Relaxed structures from a DFT study of N on C's site at the threading edge (a-type) dislocation in SiC (P63mc)

They can include metastable forms and reference structures, such as a clean host or a free molecule. Learned potentials proposed many of the starting structures, and made any amorphous part.

The defect in the dipole's cell (C239NSi240, net moment 1 μB), relaxed in r2SCAN:
480
Lattice="13.9724 -16.1839 0.0157 16.7774 16.1839 -0.0009 0 0 10.0766" pbc="T T T"
Si 3.01 -3.278 0.006
Si 8.897 -3.336 0.009
Si 11.841 -3.2 0.007
Si 9.934 -0.522 0.006
Si 26.522 -0.404 0.015
Si 23.381 -0.292 0.034
Si 4.054 2.115 0.01
Si 7.643 2.106 0.021
Si 22.565 2.507 0.021
Si 24.184 5.035 0.009
Si 21.186 5.167 0.013
Si 16.817 13.04 0.001
Si 13.756 13.077 -0.001
Si 4.805 -0.776 0.077
Si 7.107 -0.804 0.111
Si 19.085 -0.235 0.072
C 5.955 -3.482 1.85
N 18.7 -0.098 1.82
C 14.858 -13.962 1.899
C 10.434 -11.254 1.891
C 13.503 -11.271 1.898
C 16.635 -11.3 1.907
C 8.993 -8.609 1.886
C 12.038 -8.607 1.893
C 15.12 -8.577 1.899
C 18.236 -8.541 1.905
C 21.331 -8.513 1.908
C 7.478 -6.024 1.877
C 10.497 -5.97 1.887
C 13.525 -5.903 1.894
C 16.618 -5.821 1.897
C 19.76 -5.68 1.91
C 22.892 -5.71 1.906
C 8.9 -3.371 1.884
C 3.025 -3.274 1.888
C 11.841 -3.226 1.895
C 14.869 -3.16 1.895
C 24.634 -3.071 1.906
C 18.004 -3.002 1.897
C 21.38 -2.825 1.899
C 7.288 -0.761 1.937
C 4.676 -0.685 1.927
C 1.845 -0.495 1.875
C 10.018 -0.544 1.884
C 12.94 -0.454 1.887
C 15.917 -0.392 1.891
C 26.58 -0.415 1.9
C 29.614 -0.446 1.897
C 23.561 -0.313 1.899
C 4.114 2.102 1.896
C 7.502 2.064 1.903
C 10.763 2.22 1.892
C 13.86 2.301 1.879
C 25.519 2.307 1.883
C 28.533 2.251 1.893
C 16.829 2.393 1.859
C 22.584 2.437 1.888
C 19.756 2.469 1.864
C 5.821 4.832 1.892
C 8.972 4.901 1.899
C 12.095 4.983 1.889
C 15.153 5.033 1.88
C 24.187 5.001 1.885
C 18.169 5.069 1.878
C 21.179 5.089 1.884
C 22.718 7.623 1.88
C 10.464 7.692 1.891
C 13.564 7.698 1.886
C 16.618 7.699 1.883
C 19.654 7.668 1.88
C 21.2 10.2 1.875
C 18.182 10.316 1.883
C 12.061 10.39 1.887
C 15.145 10.368 1.885
C 16.826 13.024 1.887
C 13.778 13.058 1.889
Si 13.226 -14.86 2.527
Si 11.928 -12.161 2.526
Si 15.026 -12.178 2.523
Si 10.5 -9.497 2.525
Si 13.569 -9.49 2.526
Si 16.675 -9.479 2.525
Si 19.79 -9.488 2.524
Si 8.995 -6.874 2.524
Si 5.944 -6.842 2.523
Si 12.026 -6.84 2.524
Si 15.095 -6.774 2.524
Si 18.218 -6.681 2.525
Si 21.325 -6.641 2.527
Si 4.449 -4.264 2.515
Si 7.449 -4.307 2.516
Si 10.413 -4.219 2.522
Si 13.4 -4.12 2.523
Si 16.5 -4.011 2.524
Si 26.147 -4.006 2.533
Si 22.958 -3.859 2.534
Si 19.732 -3.776 2.534
Si 5.973 -1.78 2.511
Si 8.718 -1.624 2.521
Si 3.194 -1.511 2.534
Si 11.549 -1.44 2.518
Si 14.515 -1.376 2.514
Si 24.967 -1.298 2.532
Si 28.034 -1.349 2.53
Si 17.574 -1.228 2.487
Si 5.718 0.974 2.47
Si 9.274 1.18 2.504
Si 2.381 1.255 2.505
Si 12.419 1.323 2.51
Si 15.443 1.392 2.507
Si 23.97 1.447 2.522
Si 26.948 1.355 2.528
Si 18.353 1.528 2.471
Si 4.214 3.923 2.5
Si 7.418 3.906 2.499
Si 10.584 4.027 2.508
Si 13.672 4.094 2.511
Si 25.657 4.067 2.524
Si 16.692 4.154 2.509
Si 19.692 4.206 2.523
Si 22.652 4.165 2.531
Si 8.925 6.743 2.514
Si 24.227 6.737 2.524
Si 12.03 6.789 2.515
Si 15.1 6.806 2.516
Si 18.137 6.812 2.519
Si 21.179 6.808 2.525
Si 19.668 9.394 2.521
Si 10.475 9.521 2.515
Si 13.589 9.483 2.517
Si 16.646 9.457 2.519
Si 15.267 12.14 2.519
Si 18.273 12.067 2.521
Si 17.078 14.8 2.516
Si 21.839 -0.93 2.556
Si 21.151 1.449 2.577
C 5.955 -1.87 4.328
C 13.271 -14.866 4.427
C 11.948 -12.17 4.421
C 15.043 -12.183 4.424
C 10.508 -9.506 4.416
C 13.577 -9.496 4.421
C 16.68 -9.483 4.427
C 19.792 -9.504 4.433
C 8.998 -6.886 4.407
C 12.027 -6.852 4.416
C 5.942 -6.848 4.403
C 15.092 -6.782 4.424
C 18.217 -6.693 4.432
C 21.326 -6.66 4.435
C 4.444 -4.292 4.388
C 7.452 -4.337 4.392
C 10.412 -4.245 4.405
C 13.384 -4.132 4.417
C 16.49 -4.022 4.428
C 26.171 -4.013 4.434
C 22.977 -3.905 4.447
C 19.732 -3.794 4.441
C 8.749 -1.703 4.401
C 3.237 -1.534 4.408
C 11.519 -1.467 4.413
C 14.497 -1.396 4.41
C 28.078 -1.36 4.426
C 17.615 -1.267 4.377
C 25.004 -1.305 4.427
C 21.975 -1.207 4.393
C 5.662 1.056 4.415
C 9.25 1.178 4.421
C 2.417 1.258 4.416
C 12.37 1.311 4.416
C 26.987 1.346 4.423
C 15.392 1.382 4.409
C 23.992 1.423 4.414
C 18.292 1.57 4.373
C 21.096 1.557 4.424
C 4.217 3.93 4.41
C 7.409 3.877 4.414
C 10.571 4.014 4.413
C 13.652 4.079 4.412
C 25.669 4.054 4.418
C 16.668 4.153 4.406
C 19.665 4.245 4.402
C 22.657 4.166 4.41
C 8.919 6.724 4.417
C 24.231 6.733 4.41
C 12.025 6.776 4.415
C 15.092 6.8 4.41
C 18.124 6.817 4.404
C 21.178 6.812 4.403
C 19.664 9.386 4.4
C 10.48 9.502 4.42
C 13.596 9.477 4.414
C 16.649 9.454 4.407
C 15.291 12.131 4.41
C 18.29 12.057 4.401
C 17.126 14.784 4.412
Si 14.885 -13.97 5.047
Si 10.443 -11.266 5.046
Si 13.515 -11.28 5.044
Si 16.639 -11.308 5.039
Si 8.995 -8.619 5.045
Si 12.04 -8.617 5.044
Si 15.119 -8.587 5.043
Si 18.237 -8.557 5.044
Si 21.331 -8.531 5.045
Si 7.476 -6.042 5.043
Si 10.492 -5.988 5.043
Si 13.516 -5.913 5.043
Si 16.609 -5.836 5.043
Si 19.762 -5.708 5.042
Si 22.906 -5.738 5.049
Si 5.951 -3.529 5.046
Si 8.891 -3.428 5.048
Si 3.05 -3.29 5.035
Si 11.814 -3.244 5.041
Si 14.844 -3.171 5.041
Si 18 -3.04 5.039
Si 4.79 -0.704 5.001
Si 12.887 -0.466 5.045
Si 15.877 -0.373 5.038
Si 26.62 -0.422 5.049
Si 23.542 -0.32 5.04
Si 7.49 2.02 5.037
Si 4.111 2.114 5.021
Si 10.737 2.213 5.036
Si 28.56 2.24 5.048
Si 13.822 2.29 5.039
Si 16.786 2.403 5.042
Si 22.578 2.406 5.045
Si 19.726 2.517 5.038
Si 5.819 4.817 5.029
Si 8.963 4.876 5.026
Si 12.083 4.97 5.032
Si 15.138 5.029 5.036
Si 24.192 4.991 5.046
Si 18.15 5.083 5.039
Si 21.178 5.087 5.036
Si 22.717 7.616 5.042
Si 10.465 7.676 5.032
Si 13.562 7.693 5.035
Si 16.615 7.701 5.037
Si 19.652 7.664 5.039
Si 21.198 10.186 5.04
Si 18.191 10.311 5.036
Si 12.072 10.387 5.036
Si 15.157 10.365 5.037
Si 16.858 13.016 5.036
Si 13.811 13.056 5.035
Si 24.662 -3.067 5.051
Si 21.424 -2.891 5.066
Si 7.265 -1.027 5.098
Si 9.952 -0.562 5.062
Si 1.92 -0.506 5.057
Si 29.669 -0.455 5.054
Si 18.783 -0.048 5.076
Si 25.529 2.287 5.051
C 14.873 -13.964 6.941
C 10.442 -11.25 6.932
C 13.508 -11.268 6.934
C 16.631 -11.299 6.935
C 9.002 -8.589 6.925
C 12.039 -8.598 6.931
C 15.117 -8.579 6.936
C 18.235 -8.56 6.943
C 21.332 -8.529 6.945
C 7.482 -6.008 6.917
C 10.49 -5.952 6.925
C 13.517 -5.895 6.932
C 16.611 -5.835 6.94
C 19.752 -5.718 6.944
C 5.952 -3.504 6.908
C 8.866 -3.355 6.914
C 3.042 -3.286 6.904
C 11.808 -3.22 6.925
C 14.852 -3.16 6.931
C 17.997 -3.052 6.939
C 24.61 -3.058 6.948
C 5.131 -0.786 6.875
C 6.768 -0.81 6.889
C 2.043 -0.51 6.939
C 9.796 -0.548 6.939
C 12.856 -0.463 6.929
C 29.691 -0.451 6.942
C 15.896 -0.405 6.918
C 26.616 -0.418 6.938
C 18.92 -0.297 6.899
C 23.568 -0.332 6.923
C 4.111 2.119 6.925
C 7.579 2.095 6.934
C 10.785 2.234 6.932
C 28.551 2.248 6.937
C 13.863 2.298 6.928
C 25.525 2.3 6.936
C 16.856 2.367 6.925
C 22.627 2.524 6.909
C 19.734 2.56 6.91
C 5.83 4.81 6.931
C 8.989 4.912 6.922
C 12.103 4.992 6.924
C 15.159 5.034 6.923
C 24.204 5.039 6.925
C 18.158 5.106 6.918
C 21.18 5.153 6.906
C 10.467 7.695 6.928
C 13.566 7.707 6.926
C 16.615 7.718 6.92
C 19.648 7.696 6.914
C 22.722 7.655 6.918
C 21.197 10.213 6.913
C 18.185 10.329 6.916
C 12.058 10.401 6.93
C 15.15 10.381 6.924
C 16.853 13.029 6.92
C 13.789 13.066 6.924
C 22.88 -5.715 6.951
C 21.31 -2.845 6.967
Si 4.578 -2.496 7.546
Si 16.526 -13.104 7.569
Si 13.363 -13.047 7.568
Si 11.99 -10.37 7.565
Si 15.084 -10.383 7.564
Si 18.229 -10.417 7.566
Si 8.961 -10.326 7.567
Si 7.486 -7.724 7.564
Si 10.517 -7.709 7.565
Si 13.564 -7.687 7.563
Si 16.66 -7.658 7.563
Si 19.776 -7.59 7.565
Si 22.875 -7.569 7.569
Si 5.955 -5.189 7.564
Si 8.958 -5.102 7.567
Si 11.961 -5.006 7.562
Si 15.017 -4.959 7.561
Si 18.13 -4.869 7.559
Si 24.495 -4.854 7.568
Si 21.311 -4.748 7.571
Si 7.338 -2.549 7.57
Si 10.238 -2.331 7.563
Si 13.245 -2.254 7.559
Si 16.318 -2.191 7.556
Si 26.267 -2.188 7.569
Si 23.09 -2.069 7.574
Si 19.5 -2.045 7.565
Si 3.76 0.343 7.566
Si 8.081 0.34 7.585
Si 0.569 0.447 7.56
Si 11.22 0.457 7.566
Si 14.276 0.52 7.559
Si 25.174 0.538 7.57
Si 28.222 0.48 7.571
Si 17.276 0.606 7.564
Si 22.33 0.83 7.564
Si 20.112 0.883 7.572
Si 5.838 2.936 7.568
Si 9.117 3.101 7.556
Si 12.267 3.2 7.557
Si 27.078 3.17 7.568
Si 15.309 3.261 7.559
Si 24.125 3.308 7.569
Si 18.252 3.379 7.565
Si 21.193 3.459 7.558
Si 7.386 5.79 7.552
Si 10.515 5.873 7.552
Si 13.61 5.922 7.555
Si 22.713 5.94 7.565
Si 16.643 5.968 7.558
Si 19.661 5.98 7.561
Si 21.189 8.499 7.561
Si 12.022 8.604 7.555
Si 15.101 8.61 7.556
Si 18.145 8.584 7.557
Si 19.73 11.152 7.557
Si 13.64 11.287 7.555
Si 16.708 11.259 7.555
Si 18.427 13.899 7.555
Si 15.389 13.96 7.554
C 8.949 -10.32 9.45
C 7.488 -7.708 9.444
C 5.959 -5.158 9.435
C 8.974 -5.083 9.45
C 4.521 -2.481 9.429
C 7.396 -2.506 9.435
C 3.572 0.372 9.435
C 8.277 0.381 9.441
C 11.329 0.48 9.447
C 14.368 0.536 9.448
C 17.416 0.612 9.44
C 15.351 3.275 9.44
C 24.092 3.307 9.443
C 18.295 3.375 9.433
C 21.2 3.502 9.426
C 13.625 5.931 9.449
C 16.657 5.97 9.444
C 19.665 5.995 9.44
C 22.716 5.957 9.442
C 21.194 8.512 9.442
C 15.1 8.616 9.449
C 18.142 8.591 9.445
C 19.716 11.159 9.446
C 16.692 11.268 9.449
C 18.378 13.912 9.447
C 15.342 13.968 9.449
C 14.445 -15.722 9.459
C 16.499 -13.093 9.472
C 13.328 -13.035 9.462
C 11.978 -10.36 9.457
C 15.074 -10.374 9.466
C 18.229 -10.415 9.472
C 10.518 -7.7 9.453
C 13.566 -7.676 9.46
C 16.664 -7.649 9.466
C 19.774 -7.576 9.473
C 22.875 -7.561 9.474
C 11.977 -4.988 9.457
C 15.033 -4.944 9.46
C 18.141 -4.855 9.465
C 24.482 -4.849 9.469
C 21.31 -4.742 9.477
C 10.289 -2.305 9.452
C 13.295 -2.235 9.456
C 16.364 -2.173 9.458
C 26.221 -2.183 9.469
C 23.04 -2.076 9.476
C 19.543 -2.027 9.503
C 28.142 0.491 9.461
C 25.053 0.551 9.46
C 22.036 0.828 9.459
C 20.395 0.859 9.471
C 5.843 2.898 9.466
C 9.15 3.119 9.463
C 12.307 3.216 9.453
C 27.044 3.183 9.453
C 7.387 5.795 9.459
C 10.527 5.885 9.457
C 12.021 8.611 9.453
C 13.623 11.294 9.451
Si 14.824 -13.958 10.086
Si 13.487 -11.261 10.084
Si 16.615 -11.293 10.086
Si 10.421 -11.242 10.084
Si 8.993 -8.583 10.083
Si 12.033 -8.591 10.082
Si 15.112 -8.571 10.082
Si 18.234 -8.552 10.083
Si 21.332 -8.519 10.086
Si 7.48 -5.987 10.082
Si 10.497 -5.945 10.082
Si 13.526 -5.884 10.08
Si 16.619 -5.823 10.078
Si 19.753 -5.712 10.086
Si 22.882 -5.71 10.085
Si 5.951 -3.441 10.064
Si 14.882 -3.142 10.079
Si 18.019 -3.036 10.076
Si 24.586 -3.045 10.089
Si 21.323 -2.868 10.087
Si 1.911 -0.497 10.069
Si 12.941 -0.443 10.078
Si 15.984 -0.381 10.077
Si 29.609 -0.441 10.088
Si 10.838 2.249 10.077
Si 13.918 2.314 10.07
Si 25.474 2.312 10.082
Si 28.501 2.256 10.084
Si 16.914 2.383 10.061
Si 19.818 2.546 10.081
Si 5.83 4.811 10.069
Si 9.005 4.927 10.076
Si 12.123 5.005 10.073
Si 15.181 5.045 10.072
Si 18.186 5.104 10.079
Si 10.473 7.705 10.072
Si 13.571 7.716 10.073
Si 16.622 7.72 10.076
Si 19.654 7.707 10.08
Si 22.725 7.664 10.082
Si 21.201 10.233 10.079
Si 18.176 10.333 10.078
Si 12.05 10.411 10.071
Si 15.14 10.388 10.075

The defect in the dipole's cell (C239NSi240, charge -1), relaxed in r2SCAN:
480
Lattice="13.9724 -16.1839 0.0157 16.7774 16.1839 -0.0009 0 0 10.0766" pbc="T T T"
Si 3.008 -3.276 0.006
Si 8.9 -3.335 0.008
Si 24.575 -3.046 0.018
Si 21.319 -2.873 0.02
Si 9.941 -0.523 0.005
Si 26.507 -0.404 0.019
Si 23.362 -0.294 0.048
Si 4.051 2.114 0.009
Si 7.646 2.103 0.021
Si 22.562 2.512 0.023
Si 24.182 5.038 0.01
Si 21.185 5.17 0.015
Si 19.652 7.71 0.004
Si 22.724 7.668 0.006
Si 16.812 13.042 0.002
Si 13.747 13.078 0
Si 4.805 -0.775 0.077
Si 7.109 -0.804 0.11
Si 19.096 -0.23 0.071
N 18.708 -0.093 1.815
C 14.852 -13.963 1.9
C 10.431 -11.253 1.892
C 13.5 -11.271 1.898
C 16.632 -11.303 1.907
C 8.994 -8.604 1.886
C 12.038 -8.606 1.893
C 15.12 -8.578 1.899
C 18.236 -8.547 1.905
C 21.331 -8.523 1.908
C 7.48 -6.02 1.878
C 10.5 -5.968 1.887
C 13.528 -5.903 1.894
C 16.621 -5.823 1.897
C 19.761 -5.692 1.909
C 22.892 -5.722 1.908
C 5.956 -3.479 1.85
C 8.903 -3.37 1.884
C 3.024 -3.271 1.888
C 11.845 -3.226 1.894
C 14.875 -3.161 1.893
C 24.625 -3.075 1.91
C 18.012 -3.005 1.895
C 21.373 -2.844 1.905
C 7.291 -0.763 1.936
C 4.676 -0.685 1.927
C 1.842 -0.495 1.875
C 10.023 -0.545 1.884
C 12.948 -0.455 1.885
C 15.929 -0.393 1.888
C 26.567 -0.416 1.905
C 29.606 -0.446 1.899
C 23.537 -0.316 1.91
C 4.11 2.101 1.896
C 7.502 2.061 1.903
C 10.768 2.217 1.89
C 13.867 2.299 1.876
C 25.51 2.307 1.886
C 28.525 2.251 1.894
C 16.834 2.394 1.855
C 19.75 2.489 1.856
C 22.587 2.453 1.885
C 5.82 4.826 1.892
C 8.974 4.895 1.899
C 12.098 4.978 1.888
C 15.155 5.033 1.879
C 24.187 5.011 1.885
C 18.166 5.08 1.876
C 21.178 5.099 1.884
C 22.718 7.63 1.881
C 10.466 7.684 1.891
C 13.563 7.697 1.886
C 16.615 7.705 1.882
C 19.653 7.675 1.88
C 21.199 10.205 1.876
C 18.18 10.321 1.884
C 12.058 10.388 1.889
C 15.142 10.371 1.886
C 16.822 13.026 1.888
C 13.771 13.058 1.89
Si 13.217 -14.861 2.528
Si 11.922 -12.162 2.526
Si 15.022 -12.179 2.523
Si 10.499 -9.497 2.526
Si 13.568 -9.49 2.525
Si 16.675 -9.481 2.524
Si 19.791 -9.492 2.524
Si 8.997 -6.87 2.524
Si 5.944 -6.837 2.523
Si 12.029 -6.839 2.524
Si 15.098 -6.773 2.523
Si 18.221 -6.685 2.526
Si 21.326 -6.648 2.529
Si 4.449 -4.26 2.516
Si 7.451 -4.304 2.516
Si 10.418 -4.217 2.521
Si 13.408 -4.118 2.522
Si 16.509 -4.008 2.524
Si 26.137 -4.005 2.536
Si 22.948 -3.866 2.547
Si 19.738 -3.784 2.538
Si 5.974 -1.778 2.51
Si 8.722 -1.624 2.52
Si 3.192 -1.509 2.534
Si 11.558 -1.439 2.518
Si 14.529 -1.375 2.514
Si 24.94 -1.299 2.542
Si 28.019 -1.348 2.533
Si 17.595 -1.226 2.497
Si 5.714 0.975 2.47
Si 9.28 1.178 2.503
Si 2.374 1.255 2.505
Si 12.43 1.321 2.509
Si 15.455 1.389 2.507
Si 23.952 1.444 2.528
Si 26.934 1.353 2.531
Si 18.365 1.533 2.475
Si 4.212 3.921 2.499
Si 7.419 3.902 2.498
Si 10.589 4.023 2.507
Si 13.677 4.09 2.51
Si 25.649 4.066 2.525
Si 16.696 4.153 2.508
Si 19.688 4.216 2.525
Si 22.651 4.174 2.535
Si 8.926 6.737 2.514
Si 24.228 6.742 2.525
Si 12.031 6.784 2.515
Si 15.1 6.805 2.515
Si 18.133 6.818 2.519
Si 21.178 6.814 2.526
Si 19.666 9.399 2.522
Si 10.473 9.514 2.517
Si 13.586 9.483 2.517
Si 16.642 9.461 2.52
Si 15.26 12.143 2.52
Si 18.269 12.07 2.522
Si 17.07 14.802 2.517
Si 21.806 -0.948 2.613
Si 21.147 1.485 2.593
C 5.957 -1.866 4.328
C 13.262 -14.866 4.428
C 11.944 -12.17 4.422
C 15.039 -12.184 4.424
C 10.507 -9.505 4.417
C 13.576 -9.497 4.421
C 16.679 -9.486 4.427
C 19.792 -9.511 4.433
C 9.001 -6.879 4.408
C 12.029 -6.85 4.416
C 5.943 -6.84 4.404
C 15.094 -6.782 4.424
C 18.218 -6.701 4.432
C 21.327 -6.675 4.436
C 4.443 -4.286 4.388
C 7.454 -4.332 4.392
C 10.416 -4.242 4.405
C 13.39 -4.13 4.417
C 16.498 -4.02 4.427
C 26.164 -4.014 4.437
C 19.736 -3.814 4.442
C 8.754 -1.702 4.4
C 3.235 -1.53 4.408
C 11.529 -1.466 4.413
C 14.516 -1.393 4.411
C 28.061 -1.358 4.429
C 17.652 -1.25 4.382
C 24.965 -1.305 4.435
C 21.868 -1.221 4.423
C 5.656 1.056 4.415
C 9.255 1.176 4.42
C 2.41 1.259 4.416
C 12.379 1.309 4.414
C 26.974 1.346 4.425
C 15.403 1.377 4.406
C 23.968 1.418 4.418
C 18.314 1.556 4.369
C 21.083 1.638 4.407
C 4.214 3.928 4.41
C 7.409 3.873 4.413
C 10.575 4.009 4.412
C 13.657 4.074 4.41
C 16.673 4.149 4.404
C 25.663 4.054 4.42
C 22.661 4.191 4.412
C 19.653 4.28 4.401
C 8.921 6.716 4.417
C 24.234 6.745 4.411
C 12.029 6.768 4.415
C 15.093 6.799 4.41
C 18.117 6.833 4.403
C 21.177 6.826 4.403
C 19.663 9.395 4.4
C 10.486 9.484 4.422
C 13.595 9.476 4.415
C 16.645 9.462 4.407
C 15.285 12.136 4.412
C 18.287 12.063 4.402
C 17.118 14.787 4.413
C 22.982 -3.945 4.455
Si 14.876 -13.971 5.047
Si 10.437 -11.268 5.047
Si 13.51 -11.281 5.044
Si 16.636 -11.309 5.039
Si 8.996 -8.613 5.045
Si 12.039 -8.616 5.044
Si 15.12 -8.587 5.042
Si 18.237 -8.559 5.043
Si 21.332 -8.536 5.045
Si 7.478 -6.038 5.043
Si 10.496 -5.985 5.043
Si 13.52 -5.912 5.042
Si 16.615 -5.833 5.042
Si 22.912 -5.754 5.05
Si 19.766 -5.71 5.04
Si 5.952 -3.525 5.046
Si 8.895 -3.426 5.048
Si 3.047 -3.286 5.035
Si 11.822 -3.242 5.04
Si 14.855 -3.168 5.039
Si 18.017 -3.03 5.034
Si 4.791 -0.702 5.001
Si 12.907 -0.469 5.042
Si 15.928 -0.382 5.028
Si 26.589 -0.425 5.05
Si 23.456 -0.34 5.036
Si 18.976 -0.077 5.022
Si 7.494 2.019 5.036
Si 4.107 2.114 5.021
Si 10.747 2.21 5.035
Si 28.547 2.238 5.049
Si 13.838 2.283 5.036
Si 16.81 2.386 5.035
Si 22.562 2.425 5.038
Si 19.719 2.547 5.026
Si 5.818 4.814 5.029
Si 8.966 4.872 5.025
Si 12.09 4.964 5.031
Si 15.144 5.024 5.033
Si 24.19 5.002 5.046
Si 18.144 5.097 5.037
Si 21.175 5.097 5.034
Si 22.717 7.623 5.042
Si 10.47 7.666 5.032
Si 13.563 7.691 5.035
Si 16.611 7.708 5.036
Si 19.649 7.67 5.038
Si 21.197 10.191 5.04
Si 18.188 10.315 5.036
Si 12.068 10.384 5.037
Si 15.152 10.369 5.037
Si 16.852 13.019 5.037
Si 13.8 13.057 5.036
Si 24.642 -3.074 5.052
Si 21.436 -2.892 5.051
Si 7.269 -1.025 5.097
Si 9.962 -0.563 5.061
Si 1.914 -0.505 5.057
Si 29.655 -0.455 5.055
Si 25.507 2.28 5.052
C 14.868 -13.965 6.942
C 13.505 -11.268 6.934
C 16.629 -11.301 6.935
C 10.439 -11.25 6.933
C 9.004 -8.585 6.926
C 12.039 -8.597 6.931
C 15.117 -8.58 6.936
C 18.235 -8.564 6.942
C 21.333 -8.538 6.945
C 7.483 -6.004 6.917
C 10.493 -5.949 6.925
C 13.52 -5.895 6.932
C 16.615 -5.836 6.939
C 19.754 -5.726 6.944
C 5.952 -3.502 6.907
C 8.869 -3.353 6.914
C 3.041 -3.283 6.905
C 11.813 -3.219 6.924
C 14.859 -3.16 6.93
C 18.006 -3.052 6.938
C 5.132 -0.785 6.875
C 6.771 -0.809 6.888
C 2.038 -0.509 6.939
C 9.803 -0.549 6.938
C 12.867 -0.464 6.927
C 29.683 -0.451 6.943
C 15.912 -0.408 6.913
C 26.604 -0.419 6.941
C 18.943 -0.296 6.886
C 23.554 -0.335 6.925
C 4.108 2.117 6.925
C 7.582 2.093 6.934
C 10.791 2.231 6.93
C 28.544 2.248 6.938
C 13.87 2.295 6.925
C 25.518 2.299 6.937
C 16.863 2.364 6.92
C 22.626 2.535 6.908
C 19.733 2.575 6.906
C 5.829 4.805 6.93
C 8.992 4.906 6.921
C 12.106 4.987 6.923
C 15.161 5.033 6.921
C 24.205 5.046 6.926
C 18.154 5.115 6.917
C 21.179 5.163 6.905
C 10.469 7.687 6.929
C 13.566 7.705 6.926
C 16.612 7.724 6.92
C 19.646 7.703 6.914
C 22.722 7.662 6.918
C 21.196 10.217 6.914
C 18.183 10.333 6.917
C 12.056 10.399 6.931
C 15.147 10.384 6.925
C 16.849 13.031 6.921
C 13.782 13.066 6.927
C 22.882 -5.729 6.953
C 24.603 -3.062 6.952
C 21.316 -2.865 6.966
Si 4.578 -2.495 7.546
Si 17.308 0.597 7.545
Si 16.522 -13.106 7.568
Si 13.355 -13.048 7.568
Si 11.987 -10.37 7.565
Si 15.082 -10.384 7.564
Si 18.228 -10.42 7.565
Si 8.959 -10.322 7.568
Si 7.486 -7.721 7.564
Si 10.518 -7.707 7.565
Si 13.565 -7.687 7.563
Si 16.663 -7.658 7.562
Si 19.778 -7.593 7.564
Si 22.877 -7.575 7.57
Si 5.955 -5.187 7.564
Si 8.96 -5.1 7.567
Si 11.965 -5.004 7.561
Si 15.023 -4.957 7.56
Si 18.138 -4.867 7.557
Si 24.49 -4.857 7.57
Si 21.315 -4.751 7.571
Si 7.34 -2.549 7.569
Si 10.244 -2.331 7.562
Si 13.255 -2.254 7.557
Si 16.332 -2.19 7.552
Si 26.255 -2.19 7.571
Si 23.076 -2.073 7.577
Si 19.516 -2.039 7.557
Si 3.757 0.342 7.566
Si 8.086 0.339 7.584
Si 0.561 0.446 7.56
Si 11.231 0.454 7.564
Si 14.296 0.515 7.553
Si 25.156 0.533 7.571
Si 28.208 0.478 7.572
Si 22.327 0.838 7.564
Si 20.115 0.893 7.565
Si 5.838 2.934 7.567
Si 9.122 3.098 7.554
Si 12.276 3.195 7.555
Si 27.069 3.168 7.569
Si 15.319 3.256 7.554
Si 24.121 3.312 7.569
Si 18.252 3.383 7.561
Si 21.191 3.465 7.556
Si 7.387 5.786 7.551
Si 10.519 5.868 7.552
Si 13.614 5.919 7.554
Si 22.711 5.944 7.565
Si 16.642 5.971 7.558
Si 19.659 5.984 7.561
Si 21.188 8.503 7.56
Si 12.021 8.601 7.555
Si 15.098 8.612 7.556
Si 18.143 8.588 7.557
Si 19.728 11.155 7.557
Si 13.635 11.288 7.556
Si 16.704 11.261 7.556
Si 18.423 13.9 7.556
Si 15.381 13.96 7.555
C 7.489 -7.704 9.445
C 5.959 -5.155 9.435
C 8.976 -5.082 9.45
C 4.521 -2.48 9.429
C 7.397 -2.506 9.435
C 3.569 0.371 9.434
C 8.28 0.378 9.44
C 11.335 0.477 9.446
C 14.377 0.534 9.445
C 17.426 0.612 9.431
C 15.355 3.275 9.436
C 24.091 3.314 9.443
C 18.294 3.383 9.429
C 21.2 3.51 9.424
C 13.625 5.93 9.448
C 16.655 5.975 9.443
C 19.664 6.001 9.44
C 22.716 5.963 9.442
C 21.193 8.517 9.442
C 15.097 8.618 9.449
C 18.14 8.596 9.445
C 19.715 11.162 9.446
C 18.375 13.913 9.447
C 14.44 -15.723 9.46
C 16.495 -13.095 9.472
C 13.323 -13.036 9.463
C 11.976 -10.36 9.458
C 15.073 -10.375 9.466
C 18.228 -10.42 9.472
C 8.949 -10.316 9.45
C 10.52 -7.698 9.453
C 13.567 -7.676 9.46
C 16.665 -7.652 9.466
C 19.775 -7.584 9.472
C 22.876 -7.57 9.475
C 11.98 -4.988 9.457
C 15.037 -4.945 9.459
C 18.145 -4.858 9.464
C 24.478 -4.853 9.472
C 21.311 -4.751 9.479
C 10.292 -2.306 9.452
C 13.301 -2.236 9.455
C 16.371 -2.175 9.456
C 26.213 -2.184 9.472
C 23.031 -2.079 9.482
C 19.55 -2.027 9.502
C 28.134 0.49 9.463
C 25.042 0.551 9.464
C 22.033 0.836 9.461
C 20.397 0.868 9.468
C 5.843 2.893 9.465
C 9.153 3.114 9.462
C 12.313 3.213 9.451
C 27.038 3.184 9.454
C 7.388 5.787 9.459
C 10.529 5.879 9.456
C 12.019 8.608 9.453
C 13.619 11.294 9.452
C 16.689 11.27 9.45
C 15.337 13.968 9.451
Si 14.817 -13.959 10.086
Si 13.484 -11.262 10.084
Si 16.613 -11.295 10.085
Si 10.417 -11.242 10.085
Si 8.993 -8.581 10.084
Si 12.034 -8.59 10.082
Si 15.114 -8.571 10.082
Si 18.236 -8.556 10.083
Si 21.333 -8.525 10.086
Si 7.482 -5.985 10.082
Si 10.501 -5.943 10.082
Si 13.531 -5.883 10.08
Si 16.625 -5.822 10.077
Si 19.756 -5.716 10.087
Si 22.879 -5.716 10.088
Si 5.952 -3.439 10.065
Si 11.848 -3.2 10.082
Si 14.891 -3.141 10.077
Si 18.029 -3.034 10.076
Si 1.906 -0.497 10.069
Si 12.952 -0.444 10.077
Si 16 -0.38 10.074
Si 29.599 -0.441 10.09
Si 10.845 2.245 10.075
Si 13.927 2.311 10.067
Si 25.464 2.31 10.085
Si 28.492 2.255 10.086
Si 16.922 2.38 10.057
Si 19.817 2.552 10.079
Si 5.83 4.807 10.069
Si 9.007 4.922 10.075
Si 12.126 5 10.072
Si 15.183 5.044 10.07
Si 18.185 5.107 10.078
Si 10.473 7.699 10.072
Si 13.57 7.714 10.073
Si 16.619 7.723 10.076
Si 21.2 10.235 10.079
Si 18.173 10.335 10.078
Si 12.045 10.41 10.073
Si 15.135 10.39 10.075
